Relaxed point defects in SePoK4Hg2 (R-3m)

Each is one defect in a periodic cell, named by the atoms that it adds and removes. Nearby atoms may have rearranged, and its site needn't be the most stable one. Unless it was free, the lattice is the bulk crystal's, which may come from another functional.

One Se vacancy (Hg16K32Po8Se7), relaxed in r2SCAN+rVV10:
63
Lattice="5.715 9.8986 0 5.715 -9.8986 0 0 26.3964 -18.6934" pbc="T T T"
K 5.715 19.972 -17.664
K 3.009 24.659 -17.664
K 8.421 24.659 -17.664
K 5.715 29.696 -17.682
Hg 5.715 13.312 -16.285
Hg 2.956 18.091 -16.285
Hg 8.474 18.091 -16.285
Hg 5.715 23.097 -16.039
K 2.808 21.419 -15.401
K 8.622 21.419 -15.401
K 5.715 26.453 -15.401
K 5.715 16.498 -15.277
Po 5.715 9.899 -13.971
Po 5.715 19.819 -14.025
Po 2.876 24.736 -14.025
Po 8.554 24.736 -14.025
K 5.715 13.205 -12.636
K 2.863 18.144 -12.636
K 8.567 18.144 -12.636
K 5.715 23.097 -12.577
Hg 2.847 21.441 -11.86
Hg 8.583 21.441 -11.86
Hg 5.715 26.409 -11.86
Hg 5.715 16.498 -11.786
K 5.715 9.899 -10.337
K 2.852 14.845 -10.313
K 8.578 14.845 -10.313
K 5.715 19.804 -10.313
Se 2.857 8.249 -9.347
Se 0 13.198 -9.347
Se 5.715 13.198 -9.347
Se 2.857 18.148 -9.347
K 5.715 6.593 -8.38
K 2.852 11.552 -8.38
K 8.578 11.552 -8.38
K 5.715 16.498 -8.356
Hg 5.715 9.899 -6.907
Hg 5.715 -0.012 -6.834
Hg 2.847 4.956 -6.834
Hg 8.583 4.956 -6.834
K 5.715 3.3 -6.116
K 2.863 8.252 -6.057
K 8.567 8.252 -6.057
K 5.715 13.192 -6.057
Po 2.876 1.66 -4.668
Po 8.554 1.66 -4.668
Po 5.715 6.578 -4.668
Po 5.715 16.498 -4.722
K 5.715 9.899 -3.416
K 5.715 -0.057 -3.292
K 2.808 4.978 -3.292
K 8.622 4.978 -3.292
Hg 5.715 3.3 -2.655
Hg 2.956 8.306 -2.409
Hg 8.474 8.306 -2.409
Hg 5.715 13.084 -2.409
K 5.715 -3.3 -1.011
K 3.009 1.737 -1.029
K 8.421 1.737 -1.029
K 5.715 6.424 -1.029
Se 2.857 -4.949 0
Se 5.715 0 0
Se 2.857 4.949 0
